Relaxed structures: I4/mmm Ba2PbO4(001) on Pm-3m SrZrO3(100)

1 cell of Ba2PbO4(001) on 1 of SrZrO3(100), with [100] along [010]; the film is strained by −4.0% and −4.0% in the plane and +3.2% along its normal. The learned potential PET-MAD placed the film on the substrate, for up to three pairs of terminations. DFT then relaxed up to 6 Å on each side of the interface, with the rest of the substrate held and the rest of the film rigid, and the same atoms of each slab alone.

The interface (6 Ba, 27 O, 3 Pb, 5 Sr and 5 Zr atoms), relaxed in r2SCAN+rVV10:
46
Lattice="4.1398 0 0 0 4.1398 0 0 0 51.84" pbc="T T F"
O 2.052 2.053 6.556
Sr 0.012 0.011 6.867
Zr 2.069 2.069 8.581
O 4.137 2.063 8.638
O 2.067 4.137 8.638
O 2.069 2.069 10.713
Sr 0 4.137 10.774
O 2.07 0 12.769
O 0 2.07 12.769
Zr 2.07 2.07 12.769
Sr 0 0 14.839
O 2.07 2.07 14.839
O 2.07 0 16.909
O 0 2.07 16.909
Zr 2.07 2.07 16.909
Sr 0 0 18.978
O 2.07 2.07 18.978
O 0.003 2.044 21.044
Zr 2.071 2.07 21.044
O 2.079 4.133 21.041
Sr 4.134 0.036 23.114
O 2.074 2.05 23.115
O 2.073 0 25.137
O 0.001 2.063 25.136
Zr 2.07 2.075 25.173
Ba 0 0.004 27.283
O 2.07 2.07 27.279
O 2.071 0.002 29.423
O 0.001 2.071 29.422
Pb 2.07 2.072 29.472
Ba 0.001 0.003 31.447
O 2.07 2.072 31.666
O 0.001 0.003 34.053
Ba 2.072 2.073 34.251
Pb 0.001 0.003 36.269
O 2.07 0.001 36.27
O 0.006 2.073 36.269
Ba 2.072 2.073 38.288
O 0.001 0.003 38.485
O 2.071 2.08 40.882
Ba 4.135 0 41.074
O 2.061 0.004 43.104
Pb 2.07 2.075 43.091
O 4.139 2.068 43.111
Ba 0.001 0.002 45.113
O 2.068 2.077 45.267

The strained slab of I4/mmm Ba2PbO4(001) alone (6 Ba, 12 O and 3 Pb atoms), relaxed in r2SCAN+rVV10:
21
Lattice="4.1398 0 0 0 4.1398 0 0 0 32" pbc="T T F"
O 2.071 2.075 6.998
Ba 4.139 0.01 7.176
O 2.073 0.007 9.165
O 0.001 2.074 9.165
Pb 2.071 2.077 9.17
Ba 0.001 0.007 11.191
O 2.071 2.078 11.385
O 0.002 0.007 13.781
Ba 2.073 2.077 13.979
Pb 0.002 0.007 15.997
O 2.071 0.006 15.999
O 0.006 2.078 15.997
Ba 2.072 2.077 18.016
O 0.002 0.008 18.213
O 2.071 2.085 20.61
Ba 4.136 0.005 20.802
O 2.062 0.009 22.832
O 0 2.072 22.839
Pb 2.071 2.079 22.819
Ba 0.001 0.007 24.841
O 2.068 2.082 24.995

The interface (6 Ba, 27 O, 3 Pb, 5 Sr and 5 Zr atoms), relaxed in r2SCAN+rVV10:
46
Lattice="4.1398 0 0 0 4.1398 0 0 0 51.84" pbc="T T F"
O 0.002 2.064 6.52
Zr 2.068 2.065 6.507
O 2.075 4.136 6.519
Sr 4.132 4.134 8.34
O 2.075 2.068 8.46
O 0.004 2.07 10.547
O 2.084 4.139 10.549
Zr 2.071 2.069 10.552
Sr 0 0 12.598
O 2.07 2.07 12.598
O 2.07 0 14.668
O 0 2.07 14.668
Zr 2.07 2.07 14.668
Sr 0 0 16.737
O 2.07 2.07 16.737
O 2.07 0 18.807
O 0 2.07 18.807
Zr 2.07 2.07 18.807
Sr 4.043 0.001 20.839
O 2.145 2.07 20.872
O 0.008 2.065 22.928
O 2.092 4.138 22.93
Zr 2.047 2.068 22.963
Sr 4.042 4.138 24.804
O 2.181 2.072 25.023
O 4.112 0.001 27.273
Ba 2.032 2.069 27.538
Pb 4.104 0 29.503
O 4.095 2.069 29.529
O 2.034 4.138 29.527
Ba 2.033 2.069 31.531
O 4.105 0.001 31.717
O 2.034 2.07 34.119
Ba 4.106 4.139 34.316
O 2.039 0 36.334
Pb 2.034 2.069 36.335
O 4.104 2.068 36.336
Ba 4.105 0 38.354
O 2.034 2.07 38.551
O 4.104 0.007 40.947
Ba 2.029 2.067 41.139
Pb 4.104 0.002 43.157
O 4.095 2.071 43.169
O 2.033 4.134 43.177
Ba 2.034 2.069 45.178
O 4.101 0.004 45.333
